Relaxed structures from a DFT study of these cases:
- tricarbonyl(trimethylenemethane)ruthenium adsorbed on a full inhibitor layer of butanethiol (bound by BuSH → C4H9S* + ½ H2; 6.1 per nm²) on bare Co(0001)
- the reaction Ru(tmm)(CO)3 → C7H5O3Ru* + H* (by C-H scission; Ru(tmm)(CO)3 = tricarbonyl(trimethylenemethane)ruthenium) at a full inhibitor layer of butanethiol (bound by BuSH → C4H9S* + ½ H2; 6.1 per nm²) on bare Co(0001)
- the reaction Ru(tmm)(CO)3 → Ru(tmm)(CO)2* + CO* (Ru(tmm)(CO)3 = tricarbonyl(trimethylenemethane)ruthenium) at a full inhibitor layer of butanethiol (bound by BuSH → C4H9S* + ½ H2; 6.1 per nm²) on bare Co(0001)
- the reaction [C4H9S]* + Ru(tmm)(CO)3 → [C4H9S]Ru(tmm)(CO)2* + CO (Ru(tmm)(CO)3 = tricarbonyl(trimethylenemethane)ruthenium) at a full inhibitor layer of butanethiol (bound by BuSH → C4H9S* + ½ H2; 6.1 per nm²) on bare Co(0001)
- tricarbonyl(trimethylenemethane)ruthenium adsorbed on a full inhibitor layer of butanethiol (bound by BuSH → C4H9S* + ½ H2; 6.1 per nm²), less one molecule per cell, on bare Co(0001)
- the reaction Ru(tmm)(CO)3 → C7H5O3Ru* + H* (by C-H scission; Ru(tmm)(CO)3 = tricarbonyl(trimethylenemethane)ruthenium) at a full inhibitor layer of butanethiol (bound by BuSH → C4H9S* + ½ H2; 6.1 per nm²), less one molecule per cell, on bare Co(0001)
- the reaction Ru(tmm)(CO)3 → Ru(tmm)(CO)2* + CO* (Ru(tmm)(CO)3 = tricarbonyl(trimethylenemethane)ruthenium) at a full inhibitor layer of butanethiol (bound by BuSH → C4H9S* + ½ H2; 6.1 per nm²), less one molecule per cell, on bare Co(0001)
- the reaction [C4H9S]* + Ru(tmm)(CO)3 → [C4H9S]Ru(tmm)(CO)2* + CO (Ru(tmm)(CO)3 = tricarbonyl(trimethylenemethane)ruthenium) at a full inhibitor layer of butanethiol (bound by BuSH → C4H9S* + ½ H2; 6.1 per nm²), less one molecule per cell, on bare Co(0001)

They can include metastable forms and reference structures, such as a clean host or a free molecule. Learned potentials proposed many of the starting structures, and made any amorphous part.

A slab (C43Co112H87O3RuS9, net moment 200.6 μB), relaxed in r2SCAN+rVV10 with the first 56 atoms held:
255
Lattice="13.0347 0 0 -6.5174 11.2884 0 0 0 32.5" pbc="T T F"
Co 3.724 0.537 6
Co 10.242 0.537 6
Co -0.466 1.344 6
Co 6.052 1.344 6
Co 1.862 2.15 6
Co 8.38 2.15 6
Co 4.19 2.957 6
Co 10.707 2.957 6
Co 0 3.763 6
Co 6.517 3.763 6
Co 2.328 4.569 6
Co 8.845 4.569 6
Co -1.862 5.375 6
Co 4.655 5.375 6
Co 0.465 6.182 6
Co 6.983 6.182 6
Co -3.724 6.988 6
Co 2.793 6.988 6
Co -1.397 7.794 6
Co 5.121 7.794 6
Co 0.931 8.601 6
Co 7.448 8.601 6
Co -3.259 9.407 6
Co 3.259 9.407 6
Co -0.931 10.213 6
Co 5.586 10.213 6
Co -5.121 11.02 6
Co 1.397 11.02 6
Co 5.121 0.269 8.001
Co 11.638 0.269 8.001
Co 0.931 1.075 8.001
Co 7.448 1.075 8.001
Co 3.259 1.881 8.001
Co 9.776 1.881 8.001
Co -0.931 2.688 8.001
Co 5.586 2.688 8.001
Co 1.397 3.494 8.001
Co 7.914 3.494 8.001
Co 3.724 4.3 8.001
Co 10.242 4.3 8.001
Co -0.465 5.107 8.001
Co 6.052 5.107 8.001
Co 1.862 5.913 8.001
Co 8.38 5.913 8.001
Co -2.328 6.719 8.001
Co 4.19 6.719 8.001
Co 0 7.526 8.001
Co 6.517 7.526 8.001
Co -4.19 8.332 8.001
Co 2.328 8.332 8.001
Co -1.862 9.138 8.001
Co 4.655 9.138 8.001
Co 0.466 9.945 8.001
Co 6.983 9.945 8.001
Co -3.724 10.751 8.001
Co 2.793 10.751 8.001
Co 6.059 1.346 10.049
Co 6.531 3.769 10.044
Co 5.124 7.8 10.039
Co 3.735 0.547 10.09
Co 10.257 0.531 10.059
Co -0.458 1.339 10.089
Co 1.879 2.15 10.066
Co 8.405 2.16 10.06
Co 4.193 2.975 10.07
Co 10.725 2.962 10.064
Co 0 3.767 10.059
Co 2.327 4.576 10.074
Co 8.85 4.582 10.064
Co -1.872 5.379 10.088
Co 4.661 5.384 10.056
Co 0.465 6.187 10.057
Co 6.986 6.194 10.074
Co -3.726 6.998 10.059
Co 2.784 6.997 10.064
Co -1.409 7.805 10.073
Co 0.914 8.602 10.058
Co 7.45 8.605 10.069
Co -3.256 9.401 10.071
Co 3.263 9.412 10.065
Co -0.928 10.231 10.067
Co 5.605 10.203 10.071
Co -5.111 11.024 10.065
Co 1.413 11.008 10.06
Co 7.473 1.074 11.927
Co 11.628 0.243 12.032
Co 5.175 0.296 12.038
Co 1.002 1.074 12.023
Co 9.84 1.848 12.011
Co 3.29 1.919 12.049
Co -0.921 2.693 12.022
Co 5.611 2.682 11.989
Co 1.383 3.476 12.004
Co 7.895 3.494 12.004
Co 3.734 4.319 12.008
Co 10.187 4.262 12.04
Co -0.449 5.103 11.995
Co 6.051 5.074 11.971
Co 1.846 5.924 12.027
Co 8.401 5.945 12.029
Co -2.368 6.727 12.016
Co 4.169 6.722 11.995
Co -0.051 7.51 12.02
Co 6.493 7.534 12.015
Co -4.23 8.349 12.031
Co 2.294 8.327 11.963
Co 4.618 9.098 12.002
Co -1.806 9.215 12.036
Co 0.475 9.921 12.033
Co 7.017 9.987 12.028
Co -3.707 10.761 12.005
Co 2.791 10.764 12.042
S 4.69 1.701 13.815
S 0.423 2.363 13.779
S 9.167 2.969 13.792
S 3.186 5.742 13.79
S 7.043 6.273 13.783
S -1.037 6.371 13.765
S -3.221 9.273 13.818
S 5.646 9.866 13.81
S 1.747 9.963 13.854
H 2.929 0.158 14.874
H 5.098 3.816 14.915
H -1.959 3.793 15.026
H 3.092 7.812 15.025
H 4.048 11.212 15.022
H 12.208 0.595 15.135
H 7.897 0.722 15.093
H 6.479 2.718 15.076
H 2.197 3.358 15.073
H 0.726 4.347 15.093
H -0.725 8.365 15.066
H -4.934 10.315 15.123
C -3.846 10.418 15.138
H -0.064 10.97 15.1
C 5.391 2.791 15.155
C 1.112 3.33 15.201
C 10.001 3.806 15.222
H 9.66 4.845 15.219
C 3.607 6.864 15.209
H 4.685 7.04 15.151
H 8.769 7.091 15.237
C -0.424 7.327 15.229
H 0.667 7.266 15.208
C 1.022 10.984 15.228
C 5.099 10.968 15.197
C 7.682 7.042 15.339
H 7.288 8.062 15.351
H -2.113 6.802 16.441
H -2.149 10.14 16.421
H 1.095 1.657 16.539
H 10.023 2.055 16.46
C 4.874 2.332 16.504
H 3.782 2.437 16.527
H -0.394 2.584 16.533
C 0.698 2.679 16.506
C 9.631 3.078 16.502
H 7.638 5.233 16.504
H 2.113 5.993 16.478
C 3.187 6.21 16.51
C -1.019 6.745 16.497
H 4.684 9.335 16.531
H 6.354 9.855 16.537
C -3.237 10.001 16.466
C 5.322 10.225 16.506
H 5.079 1.262 16.624
H 8.539 2.984 16.558
H 3.684 5.237 16.601
H -0.775 5.678 16.556
H 6.158 6.164 16.574
C 7.25 6.256 16.561
H -3.401 8.928 16.621
H 1.168 9.338 16.59
C 1.456 10.394 16.557
H 2.549 10.41 16.621
H 2.943 0.547 17.547
H 6.58 3.019 17.618
H 5.263 4.164 17.573
H -4.897 10.692 17.65
H 10.558 0.169 17.722
H 12.231 0.677 17.709
H 7.632 0.895 17.706
C 5.488 3.097 17.672
C 1.171 3.455 17.73
H 2.254 3.608 17.668
H -1.807 3.881 17.707
H 0.731 4.459 17.714
C 3.492 7.056 17.743
H 2.973 8.019 17.658
H -0.814 8.51 17.708
C -3.803 10.771 17.655
H -0.233 11.062 17.702
C 5.069 11.082 17.742
C 10.138 3.781 17.757
H 9.747 4.804 17.779
H 8.814 7.003 17.835
H 4.562 7.293 17.77
H 0.564 7.429 17.78
C -0.532 7.452 17.757
C 0.861 11.118 17.759
C 7.72 6.92 17.853
H 7.339 7.948 17.889
C 5.003 2.587 19.023
C 0.826 2.758 19.038
C 9.748 3.048 19.034
H 2.018 6.125 19.037
C 3.085 6.362 19.037
C -1.083 6.831 19.034
H -2.176 6.858 19.046
C -3.26 10.255 18.981
H -2.168 10.318 19.013
C 5.31 10.318 19.038
H 1.269 1.759 19.078
H 10.185 2.046 19.061
H 3.916 2.664 19.107
H 8.662 2.932 19.105
H 7.642 5.129 19.073
H -0.781 5.784 19.125
C 7.282 6.161 19.098
H -3.528 9.205 19.128
H 4.673 9.432 19.099
H 6.35 9.98 19.106
C 1.332 10.54 19.088
H 5.268 1.535 19.161
H -0.255 2.639 19.153
H 3.628 5.42 19.163
H 6.192 6.129 19.178
H 1.071 9.481 19.169
H 2.417 10.62 19.189
H 5.443 3.155 19.846
H -3.649 10.828 19.826
H 1.192 3.317 19.902
H 10.085 3.585 19.923
H 3.292 6.985 19.907
H -0.733 7.361 19.922
H 5.107 10.94 19.914
H 0.88 11.062 19.935
H 7.669 6.626 20.008
O 5.215 7.864 21.422
O 0.91 0.662 21.589
O -3.166 7.952 21.606
C 6.073 8.387 21.967
C -4.082 8.446 22.081
C -5.591 10.913 22.072
Ru 7.458 9.231 22.982
C 7.425 7.803 24.708
C 6.169 9.863 24.702
H 6.516 7.218 24.774
H 8.351 7.26 24.847
H 5.232 9.324 24.769
C -4.456 9.92 24.796
H 6.112 10.936 24.834
H -3.503 9.425 24.936
H -4.459 10.994 24.931
C 7.378 9.188 25.059

A slab (C43Co112H87O3RuS9, net moment 200.5 μB), relaxed in r2SCAN+rVV10 with the first 56 atoms held:
255
Lattice="13.0347 0 0 -6.5174 11.2884 0 0 0 32.5" pbc="T T F"
Co 3.724 0.537 6
Co 10.242 0.537 6
Co -0.466 1.344 6
Co 6.052 1.344 6
Co 1.862 2.15 6
Co 8.38 2.15 6
Co 4.19 2.957 6
Co 10.707 2.957 6
Co 0 3.763 6
Co 6.517 3.763 6
Co 2.328 4.569 6
Co 8.845 4.569 6
Co -1.862 5.375 6
Co 4.655 5.375 6
Co 0.465 6.182 6
Co 6.983 6.182 6
Co -3.724 6.988 6
Co 2.793 6.988 6
Co -1.397 7.794 6
Co 5.121 7.794 6
Co 0.931 8.601 6
Co 7.448 8.601 6
Co -3.259 9.407 6
Co 3.259 9.407 6
Co -0.931 10.213 6
Co 5.586 10.213 6
Co -5.121 11.02 6
Co 1.397 11.02 6
Co 5.121 0.269 8.001
Co 11.638 0.269 8.001
Co 0.931 1.075 8.001
Co 7.448 1.075 8.001
Co 3.259 1.881 8.001
Co 9.776 1.881 8.001
Co -0.931 2.688 8.001
Co 5.586 2.688 8.001
Co 1.397 3.494 8.001
Co 7.914 3.494 8.001
Co 3.724 4.3 8.001
Co 10.242 4.3 8.001
Co -0.465 5.107 8.001
Co 6.052 5.107 8.001
Co 1.862 5.913 8.001
Co 8.38 5.913 8.001
Co -2.328 6.719 8.001
Co 4.19 6.719 8.001
Co 0 7.526 8.001
Co 6.517 7.526 8.001
Co -4.19 8.332 8.001
Co 2.328 8.332 8.001
Co -1.862 9.138 8.001
Co 4.655 9.138 8.001
Co 0.466 9.945 8.001
Co 6.983 9.945 8.001
Co -3.724 10.751 8.001
Co 2.793 10.751 8.001
Co 10.731 2.951 10.049
Co 6.531 3.767 10.046
Co 8.839 4.584 10.047
Co 5.123 7.801 10.042
Co 3.734 0.547 10.089
Co 10.253 0.531 10.064
Co -0.455 1.341 10.092
Co 6.061 1.349 10.053
Co 1.879 2.15 10.064
Co 8.408 2.166 10.064
Co 4.194 2.974 10.073
Co 0.002 3.771 10.057
Co 2.329 4.576 10.075
Co -1.868 5.387 10.075
Co 4.663 5.383 10.058
Co 0.469 6.191 10.062
Co 6.986 6.197 10.075
Co -3.723 7.002 10.056
Co 2.784 6.998 10.067
Co -1.406 7.808 10.077
Co 0.916 8.602 10.063
Co 7.447 8.606 10.07
Co -3.258 9.402 10.071
Co 3.259 9.412 10.072
Co -0.929 10.231 10.066
Co 5.601 10.202 10.068
Co -5.114 11.023 10.066
Co 1.412 11.015 10.062
Co 7.469 1.08 11.933
Co 10.217 4.287 11.945
Co 5.173 0.291 12.036
Co 11.614 0.255 12.028
Co 1.001 1.073 12.023
Co 3.288 1.915 12.048
Co 9.833 1.882 12.025
Co -0.931 2.696 12.026
Co 5.609 2.684 11.994
Co 1.382 3.474 12.003
Co 7.934 3.497 12.029
Co 3.737 4.319 12.012
Co -0.442 5.105 11.998
Co 6.061 5.061 11.973
Co 1.846 5.921 12.027
Co 8.405 5.935 12.018
Co -2.369 6.731 12.019
Co 4.168 6.719 11.997
Co -0.059 7.508 12.037
Co 6.492 7.53 12.018
Co -4.234 8.349 12.029
Co 2.287 8.325 11.983
Co 4.616 9.095 12.002
Co -1.811 9.214 12.034
Co 0.477 9.922 12.023
Co 7.012 9.988 12.027
Co -3.711 10.759 12.009
Co 2.785 10.766 12.045
S 4.678 1.697 13.811
S 0.424 2.366 13.772
S 3.184 5.729 13.792
S 7.053 6.242 13.765
S -1.066 6.332 13.778
S -3.225 9.268 13.822
S 5.649 9.847 13.809
S 1.77 9.875 13.842
S 8.852 2.605 13.876
H 2.943 0.133 14.916
H 10.85 3.593 14.854
H 5.009 3.793 14.963
H 3.114 7.787 15.039
H 4.058 11.232 14.993
H 7.59 0.541 15.062
H 12.234 0.566 15.143
H 6.421 2.73 15.11
H 2.19 3.354 15.081
C 9.791 3.607 15.125
H 0.713 4.336 15.105
H 9.429 4.637 15.064
H -0.734 8.318 15.09
H -4.946 10.311 15.116
H -0.18 10.569 15.098
C 5.331 2.772 15.183
C 1.105 3.32 15.207
C 3.626 6.836 15.216
H 4.703 7.008 15.15
H 8.771 7.03 15.241
H 0.658 7.214 15.212
C -0.433 7.278 15.24
C -3.856 10.394 15.155
C 0.89 10.762 15.219
C 5.098 10.955 15.187
C 7.683 6.986 15.337
H 7.293 8.008 15.357
H -2.12 6.746 16.447
H 1.09 1.638 16.534
H 9.931 1.956 16.481
C 4.821 2.268 16.519
H 3.728 2.35 16.547
H -0.404 2.555 16.521
C 0.687 2.657 16.504
C 9.533 2.978 16.484
H 7.632 5.165 16.482
H -0.788 5.615 16.545
H 2.138 5.972 16.499
H 6.149 6.091 16.549
C 3.214 6.18 16.519
C 7.24 6.187 16.545
C -1.026 6.684 16.503
H 4.599 9.336 16.505
H 6.29 9.784 16.534
C -3.284 9.941 16.487
H -2.193 10.062 16.47
C 5.275 10.198 16.494
H 5.05 1.2 16.614
H 8.449 2.875 16.625
H 3.704 5.203 16.602
H -3.469 8.868 16.619
H 1.273 9.205 16.643
C 1.423 10.286 16.556
H 2.505 10.448 16.591
H -1.84 3.856 17.542
H 2.887 0.475 17.583
H 7.439 0.783 17.647
H 5.199 4.088 17.613
H 10.548 0.183 17.706
H 12.238 0.63 17.702
H 6.515 2.942 17.662
C 5.422 3.02 17.703
C 1.144 3.427 17.739
H 2.23 3.564 17.704
C 10.112 3.753 17.661
H 0.719 4.436 17.713
H 9.714 4.774 17.655
C 3.544 7.023 17.748
H 4.611 7.272 17.746
H 3.013 7.98 17.684
H -0.803 8.431 17.738
H -4.957 10.622 17.658
C -3.863 10.698 17.678
H -0.32 10.835 17.689
C 0.765 10.99 17.738
C 5.045 11.058 17.731
C 7.701 6.841 17.845
H 8.792 6.951 17.821
H 0.557 7.328 17.809
C -0.538 7.369 17.775
H 7.296 7.859 17.901
H 10.263 2.091 19.048
C 4.923 2.496 19.043
C 0.752 2.737 19.039
C 9.801 3.08 18.992
H 7.679 5.029 19.034
C 3.184 6.318 19.049
C -1.111 6.739 19.039
H -2.204 6.779 19.037
C -3.337 10.173 19.008
C 5.253 10.284 19.026
H 1.182 1.733 19.095
H -0.334 2.633 19.116
H 3.836 2.588 19.127
H 8.724 2.942 19.123
H -0.824 5.687 19.121
H 2.12 6.068 19.087
C 7.295 6.051 19.08
H -3.602 9.12 19.143
H 4.568 9.436 19.095
H 6.27 9.886 19.089
H -2.247 10.245 19.056
C 1.291 10.503 19.081
H 5.175 1.439 19.168
H 3.739 5.38 19.153
H 6.206 5.99 19.169
H 1.129 9.427 19.198
H 2.364 10.686 19.172
H 10.162 3.668 19.839
H 5.369 3.046 19.876
H 1.098 3.298 19.909
H 3.411 6.941 19.917
H -0.761 7.254 19.936
H -3.745 10.733 19.852
H 5.092 10.914 19.903
H 0.797 11.009 19.914
H 7.679 6.512 19.993
O 5.602 7.998 21.451
O 7.56 3.752 21.625
O 2.928 4.181 21.663
C 5.522 6.999 22.003
C 6.734 4.379 22.108
C 3.865 4.641 22.131
Ru 5.387 5.384 23.021
C 6.672 6.047 24.733
C 5.285 4.075 24.837
C 4.269 6.262 24.755
H 6.796 7.121 24.798
H 4.34 7.341 24.82
H 7.57 5.455 24.861
H 3.283 5.84 24.898
H 6.152 3.439 24.967
H 4.322 3.603 24.982
C 5.413 5.476 25.098

A slab (C39Co112H78O3RuS8, net moment 200.7 μB), relaxed in r2SCAN+rVV10 with the first 56 atoms held:
241
Lattice="13.0347 0 0 -6.5174 11.2884 0 0 0 30" pbc="T T F"
Co 3.724 0.537 6
Co 10.242 0.537 6
Co -0.466 1.344 6
Co 6.052 1.344 6
Co 1.862 2.15 6
Co 8.38 2.15 6
Co 4.19 2.957 6
Co 10.707 2.957 6
Co 0 3.763 6
Co 6.517 3.763 6
Co 2.328 4.569 6
Co 8.845 4.569 6
Co -1.862 5.375 6
Co 4.655 5.375 6
Co 0.465 6.182 6
Co 6.983 6.182 6
Co -3.724 6.988 6
Co 2.793 6.988 6
Co -1.397 7.794 6
Co 5.121 7.794 6
Co 0.931 8.601 6
Co 7.448 8.601 6
Co -3.259 9.407 6
Co 3.259 9.407 6
Co -0.931 10.213 6
Co 5.586 10.213 6
Co -5.121 11.02 6
Co 1.397 11.02 6
Co 5.121 0.269 8.001
Co 11.638 0.269 8.001
Co 0.931 1.075 8.001
Co 7.448 1.075 8.001
Co 3.259 1.881 8.001
Co 9.776 1.881 8.001
Co -0.931 2.688 8.001
Co 5.586 2.688 8.001
Co 1.397 3.494 8.001
Co 7.914 3.494 8.001
Co 3.724 4.3 8.001
Co 10.242 4.3 8.001
Co -0.465 5.107 8.001
Co 6.052 5.107 8.001
Co 1.862 5.913 8.001
Co 8.38 5.913 8.001
Co -2.328 6.719 8.001
Co 4.19 6.719 8.001
Co 0 7.526 8.001
Co 6.517 7.526 8.001
Co -4.19 8.332 8.001
Co 2.328 8.332 8.001
Co -1.862 9.138 8.001
Co 4.655 9.138 8.001
Co 0.466 9.945 8.001
Co 6.983 9.945 8.001
Co -3.724 10.751 8.001
Co 2.793 10.751 8.001
Co 10.718 2.956 10.044
Co 0.937 8.605 10.041
Co 3.273 9.409 10.046
Co 1.409 11.046 10.043
Co 3.732 0.549 10.084
Co 10.264 0.543 10.053
Co -0.455 1.341 10.088
Co 6.073 1.351 10.072
Co 1.871 2.152 10.055
Co 8.394 2.165 10.09
Co 4.194 2.962 10.052
Co -0.008 3.773 10.051
Co 6.525 3.774 10.054
Co 2.313 4.581 10.052
Co 8.841 4.585 10.053
Co -1.858 5.395 10.059
Co 4.668 5.388 10.054
Co 0.467 6.204 10.086
Co 6.992 6.183 10.069
Co -3.715 7.004 10.061
Co 2.8 6.981 10.073
Co -1.395 7.814 10.098
Co 5.124 7.798 10.068
Co 7.455 8.6 10.071
Co -3.244 9.4 10.085
Co -0.934 10.234 10.074
Co 5.599 10.2 10.076
Co -5.107 11.019 10.066
Co 3.709 4.306 11.933
Co 10.231 4.299 11.93
Co 0.507 9.973 11.943
Co 2.791 10.74 11.944
Co 5.185 0.307 12.032
Co 11.643 0.251 12.032
Co 0.993 1.067 12.012
Co 9.859 1.847 12.025
Co 3.263 1.904 12.026
Co -0.949 2.696 12.018
Co 5.582 2.702 11.997
Co 1.369 3.481 12.001
Co 7.895 3.518 12.002
Co -0.453 5.103 12.01
Co 6.018 5.098 12.018
Co 8.425 5.952 12.026
Co -2.332 6.709 12.029
Co 4.19 6.731 12.026
Co 6.507 7.516 11.998
Co 0.019 7.605 12.046
Co -4.218 8.341 12.03
Co 2.315 8.346 11.968
Co 4.608 9.115 12.034
Co 7.019 9.97 12.017
Co -3.702 10.758 12.015
Co 7.499 1.083 12.067
Co 1.862 5.882 12.051
Co -1.8 9.221 12.089
S -0.883 6.461 13.684
S 4.575 1.762 13.802
S 8.557 2.202 13.776
S 0.392 2.361 13.76
S 7.154 5.7 13.838
S 5.59 9.985 13.811
S 3.133 6.118 13.876
S -3.261 9.202 13.851
H 6.612 0.241 14.802
H 1.611 10.678 14.754
H 7.09 7.89 14.905
H -4.762 10.829 14.87
H 11.607 0.78 14.973
H 4.416 3.87 14.977
H 0.682 4.364 15.05
H 5.533 7.041 15.009
H 1.665 7.724 14.956
H 3.746 10.903 15.019
H 6.037 3.182 15.096
H 2.125 3.34 15.117
C 6.615 6.93 15.118
H 3.375 8.195 15.103
C 4.823 11.023 15.146
C 4.973 2.949 15.178
C 1.036 3.34 15.193
C 2.671 7.36 15.178
C -3.812 10.381 15.174
H -3.056 11.168 15.204
H 9.889 5.379 15.308
C 7.545 0.098 15.358
C 8.262 1.425 15.444
C -1.315 6.486 15.463
H -1.729 4.377 15.552
H -1.814 7.445 15.623
H 0.081 8.897 15.81
H 9.244 1.357 15.916
C -2.197 5.321 15.856
H 7.677 2.162 15.999
H -0.368 6.482 16.014
H -1.225 10.025 16.092
H 3.532 2.101 16.525
C 4.606 2.322 16.508
H -0.552 2.661 16.463
C 0.542 2.722 16.486
H 6.684 5.328 16.538
H 2.051 5.803 16.507
C 7.006 6.374 16.477
C 2.763 6.635 16.509
H -4.826 9.032 16.506
C -3.913 9.634 16.497
C -0.3 9.632 16.52
C 5.297 10.515 16.495
H 5.114 1.355 16.604
H 0.905 1.689 16.554
H 3.753 6.167 16.578
H 8.099 6.363 16.555
H -3.084 8.922 16.582
H 5.085 9.443 16.568
H 6.387 10.615 16.555
C 0.702 10.759 16.711
H 1.616 10.385 17.187
H 8.77 4.157 17.32
H 6.809 0.23 17.385
C -2.444 5.329 17.361
H -0.546 9.111 17.451
H 11.38 1.023 17.606
H 10.226 3.204 17.575
H 4.477 4.175 17.602
H 0.59 4.528 17.644
H -2.929 6.273 17.642
H 5.329 7.156 17.576
H 6.738 8.185 17.624
H 3.567 11.134 17.625
C 4.969 3.2 17.701
H 6.047 3.398 17.687
C 0.978 3.505 17.718
H 2.069 3.598 17.724
C 6.421 7.139 17.66
C 2.531 7.494 17.746
H 1.518 7.91 17.722
H 3.216 8.351 17.731
C -3.875 10.559 17.709
H -2.956 11.155 17.672
C 4.657 11.238 17.677
H -4.701 11.279 17.656
C 9.743 4.155 17.816
H -1.483 5.318 17.888
O 7.959 2.027 18.873
H 9.568 4.177 18.894
C 4.585 2.557 19.028
H -0.593 2.82 19.048
C 0.499 2.87 19.016
C 6.829 6.526 18.993
C 2.732 6.685 19.023
C -3.936 9.795 19.025
C 5.16 10.706 19.013
H 0.877 1.849 19.115
H 3.507 2.381 19.084
H 6.495 5.487 19.065
H 2.052 5.83 19.05
H 3.751 6.294 19.082
H 7.917 6.528 19.106
H -3.097 9.098 19.105
H -4.856 9.211 19.105
H 4.936 9.64 19.119
H 6.244 10.822 19.097
H 5.079 1.589 19.151
H 2.034 9.808 19.481
H -0.391 10.26 19.466
H 6.405 7.075 19.837
C 7.85 1.451 19.856
H 4.864 3.184 19.877
H 0.833 3.434 19.889
H 2.549 7.282 19.917
H -3.895 10.471 19.882
H 4.701 11.231 19.854
C -0.371 10.255 20.549
C 2 9.816 20.564
H -1.335 10.27 21.043
H 2.899 9.485 21.069
C 0.738 9.646 21.216
Ru 7.639 0.391 21.424
C 9.214 0.99 22.331
C 6.396 1.543 22.315
C 0.764 9.823 22.635
O 5.625 2.206 22.84
O 10.175 1.306 22.866
H 1.633 9.487 23.186
H -0.173 9.826 23.177
